Relaxed surfaces of Sc6Ni16Si7 (Fm-3m)

Miller indices refer to the conventional cell with roughly a = 11.3 Å. A slab's termination, or an adsorbate's site, needn't be the most stable one. Unless it was free, the lattice is the bulk crystal's, which may come from another functional.

A (511) slab (80 Ni, 30 Sc and 35 Si atoms, net moment 5.2 μB), relaxed in r2SCAN with the first 61 atoms held:
145
Lattice="8.0287 0 0 -4.0143 20.8591 0 0 0 27.4202" pbc="T T F"
Sc 4.014 3.209 11.486
Ni 1.919 7.356 11.571
Ni 6.11 7.356 11.571
Ni 0 17.667 11.667
Ni -1.299 19.837 11.695
Ni 1.299 19.837 11.695
Ni 4.014 5.953 11.759
Sc -2.315 13.224 11.82
Sc 2.315 13.224 11.82
Ni 0 9.203 12.093
Ni 0 1.59 12.434
Si 2.007 5.022 12.45
Si 6.022 5.022 12.45
Ni 4.014 8.453 12.466
Si 0 15.451 12.45
Si 4.014 15.451 12.45
Ni 4.014 0.841 12.808
Ni 0 4.09 13.141
Sc -2.315 17.678 13.08
Sc 2.315 17.678 13.08
Ni -1.299 11.066 13.205
Ni 1.299 11.066 13.205
Ni 0 13.236 13.234
Ni 2.096 2.687 13.33
Ni 5.933 2.687 13.33
Sc 0 6.835 13.415
Si 2.007 8.884 13.543
Si 6.022 8.884 13.543
Si 0 19.314 13.543
Sc 4.014 10.934 13.671
Ni -1.919 15.082 13.756
Ni 1.919 15.082 13.756
Ni 4.014 4.533 13.852
Ni 2.715 6.703 13.88
Ni 5.313 6.703 13.88
Ni 4.014 13.679 13.944
Sc 1.7 0.09 14.005
Sc 6.329 0.09 14.005
Ni 0 16.928 14.278
Si 0 2.318 14.635
Si 4.014 2.318 14.635
Ni 0 9.316 14.619
Si -2.007 12.747 14.635
Si 2.007 12.747 14.635
Ni 4.014 16.179 14.651
Ni 4.014 8.566 14.993
Sc 1.7 4.545 15.265
Sc 6.329 4.545 15.265
Ni 0 11.816 15.326
Ni 4.014 0.102 15.419
Ni -1.299 18.791 15.39
Ni 1.299 18.791 15.39
Ni 2.096 10.413 15.515
Ni 5.933 10.413 15.515
Sc 0 14.56 15.6
Si 4.014 6.18 15.728
Si -2.007 16.61 15.728
Si 2.007 16.61 15.728
Ni 2.096 1.948 15.941
Ni 5.933 1.948 15.941
Sc 4.014 18.66 15.856
Sc -1.963 18.808 7.595
Sc 1.963 18.808 7.595
Si 0 20.841 8.144
Si 4.014 20.807 8.164
Ni 0 13.965 8.265
Sc 2.172 2.082 8.693
Sc 5.856 2.082 8.693
Ni -2.734 16.528 8.862
Ni 2.734 16.528 8.862
Ni 4.014 18.643 9.013
Si 0 3.85 9.209
Si -2.019 14.353 9.215
Si 2.019 14.353 9.215
Sc 0 16.348 9.225
Ni 0 19.006 9.497
Ni -2.103 20.474 9.45
Ni 2.103 20.474 9.45
Ni -1.227 12.2 9.565
Ni 1.227 12.2 9.565
Sc 2.194 5.615 9.676
Sc 5.835 5.615 9.676
Ni 0 10.043 9.659
Ni 0 1.45 9.94
Ni 4.014 14.741 10.209
Ni 4.014 0.767 10.284
Si 4.014 7.689 10.293
Si 0 7.79 10.284
Si -1.993 18.132 10.318
Si 1.993 18.132 10.318
Ni 0 14.025 10.675
Sc 2.238 9.858 10.794
Sc 5.79 9.858 10.794
Ni 1.337 3.357 10.996
Ni 6.691 3.357 10.996
Ni 0 5.567 11.037
Ni 4.014 17.187 10.974
Ni -1.914 15.818 11.158
Ni 1.914 15.818 11.158
Sc 4.014 19.962 11.298
Si 2.017 1.169 11.384
Si 6.012 1.169 11.384
Si 0 11.593 11.393
Ni 4.014 12.267 15.958
Ni 0 0.561 16.123
Sc 1.676 7.792 16.139
Sc 6.353 7.792 16.139
Ni -2.666 14.428 16.094
Ni 2.666 14.428 16.094
Ni 4.014 3.734 16.474
Ni 0 17.133 16.749
Ni 0 3.05 16.808
Si 4.014 10.044 16.816
Si 0 10.037 16.873
Si -2 20.443 16.916
Si 2 20.443 16.916
Ni 4.014 16.249 17.117
Sc -1.807 12.182 17.437
Sc 1.807 12.182 17.437
Ni 0 19.482 17.43
Ni 2.736 5.645 17.525
Ni 5.293 5.645 17.525
Ni 4.014 7.814 17.525
Ni -2.223 18.142 17.533
Ni 2.223 18.142 17.533
Si 4.014 13.868 17.835
Sc 4.014 1.388 17.88
Si 2.022 3.432 17.99
Si 6.006 3.432 17.99
Sc 0 5.575 18.004
Ni 2.068 9.576 18.021
Ni 5.96 9.576 18.021
Ni 4.014 19.938 18.042
Ni 1.228 1.305 18.197
Ni 6.801 1.305 18.197
Ni 0 8.265 18.374
Ni 4.014 11.612 18.446
Ni 4.014 4.017 18.94
Si 2.021 7.364 18.96
Si 6.008 7.364 18.96
Ni 0 3.329 19.191
Ni 4.014 6.457 19.616
Ni 1.874 5.074 19.659
Ni 6.154 5.074 19.659
Sc 4.014 9.245 19.69

A (511) slab (80 Ni, 30 Sc and 35 Si atoms, net moment 3.6 μB), relaxed in r2SCAN with the first 52 atoms held:
145
Lattice="8.0287 0 0 -4.0143 20.8591 0 0 0 25.4842" pbc="T T F"
Si 4.014 9.271 10.744
Si -2.007 19.7 10.744
Si 2.007 19.7 10.744
Sc 0 0.891 10.872
Ni 2.096 5.039 10.957
Ni 5.933 5.039 10.957
Ni 0 3.635 11.145
Ni 4.014 15.349 11.053
Ni -2.715 17.519 11.081
Ni 2.715 17.519 11.081
Sc -1.7 10.906 11.206
Sc 1.7 10.906 11.206
Ni 4.014 6.885 11.479
Si 2.007 2.704 11.836
Si 6.022 2.704 11.836
Si 0 13.134 11.836
Si 4.014 13.134 11.836
Ni 0 20.132 11.82
Ni 0 6.135 11.852
Ni 4.014 19.382 12.194
Ni 4.014 1.773 12.527
Sc -1.7 15.361 12.466
Sc 1.7 15.361 12.466
Ni 2.715 8.748 12.591
Ni 5.313 8.748 12.591
Ni 4.014 10.918 12.62
Ni 1.919 0.369 12.716
Ni 6.11 0.369 12.716
Sc 4.014 4.517 12.801
Si 2.007 6.567 12.929
Si 6.022 6.567 12.929
Si 4.014 16.996 12.929
Sc 0 8.616 13.057
Ni -2.096 12.764 13.142
Ni 2.096 12.764 13.142
Ni 0 2.216 13.238
Ni 1.299 4.385 13.266
Ni 6.73 4.385 13.266
Ni 0 11.361 13.33
Sc -1.7 18.632 13.391
Sc 1.7 18.632 13.391
Ni 4.014 14.611 13.664
Si 0 0 14.021
Si 4.014 0 14.021
Ni 4.014 6.998 14.005
Si -2.007 10.43 14.021
Si 2.007 10.43 14.021
Ni 0 13.861 14.037
Ni 0 6.249 14.379
Sc 2.315 2.227 14.651
Sc 5.714 2.227 14.651
Ni 4.014 9.498 14.712
Ni 0 4.735 7.619
Ni 4.014 11.597 7.587
Si 4.014 18.553 7.604
Si 2.04 8.034 7.693
Si 5.988 8.034 7.693
Si 0 18.461 7.722
Ni 4.014 3.873 8.047
Ni 0 7.189 8.067
Sc -2.212 20.641 8.07
Sc 2.212 20.641 8.07
Ni -1.251 14.158 8.304
Ni 1.251 14.158 8.304
Sc 0 9.943 8.427
Ni 0 16.317 8.4
Ni 2.084 5.866 8.468
Ni 5.945 5.866 8.468
Si 4.014 1.623 8.579
Si -2.052 12.022 8.628
Si 2.052 12.022 8.628
Sc 4.014 14.047 8.624
Ni 4.014 7.639 8.843
Ni 2.74 9.833 8.787
Ni 5.288 9.833 8.787
Ni -1.959 18.141 8.757
Ni 1.959 18.141 8.757
Sc 1.688 3.216 8.999
Sc 6.34 3.216 8.999
Ni 4.014 16.729 8.965
Ni 0 20.021 9.32
Ni 0 12.429 9.537
Si -2.005 15.846 9.616
Si 2.005 15.846 9.616
Si 0 5.441 9.686
Si 4.014 5.434 9.675
Ni 4.014 19.317 9.704
Ni 4.014 11.647 10.04
Ni 2.685 1.03 10.366
Ni 5.344 1.03 10.366
Sc 1.632 7.705 10.377
Sc 6.397 7.705 10.377
Ni 0 14.867 10.355
Ni 4.014 3.203 10.5
Ni -2.116 13.501 10.544
Ni 2.116 13.501 10.544
Sc 0 17.629 10.672
Ni -2.739 16.495 14.771
Ni 2.739 16.495 14.771
Ni 4.014 18.659 14.839
Ni 1.904 8.086 14.852
Ni 6.124 8.086 14.852
Si 0 3.851 15.107
Sc 4.014 12.228 15.07
Si -2.032 14.304 15.067
Si 2.032 14.304 15.067
Sc 0 16.374 15.113
Ni -2.123 20.479 15.307
Ni 2.123 20.479 15.307
Ni 0 9.933 15.351
Ni -1.322 12.119 15.491
Ni 1.322 12.119 15.491
Ni 0 19.104 15.507
Sc 2.342 5.437 15.595
Sc 5.686 5.437 15.595
Ni 0 1.438 15.927
Si 0 7.688 16.195
Si 4.014 7.715 16.202
Ni 4.014 0.692 16.257
Ni 4.014 14.737 16.299
Si -2.028 18.142 16.275
Si 2.028 18.142 16.275
Ni 0 14.037 16.541
Sc 2.252 9.89 16.802
Sc 5.776 9.89 16.802
Ni 4.014 17.147 16.847
Ni 0 5.43 16.865
Ni -1.744 15.822 16.915
Ni 1.744 15.822 16.915
Ni 1.323 3.327 16.967
Ni 6.706 3.327 16.967
Si 1.967 1.116 17.202
Si 6.062 1.116 17.202
Sc 4.014 19.911 17.246
Ni 1.982 7.286 17.309
Ni 6.046 7.286 17.309
Si 0 11.539 17.292
Sc 4.014 3.094 17.423
Ni 0 17.58 17.386
Ni 4.014 5.855 17.56
Sc -2.198 13.405 17.649
Sc 2.198 13.405 17.649
Ni -1.252 19.845 17.553
Ni 1.252 19.845 17.553
Ni 0 9.257 17.798
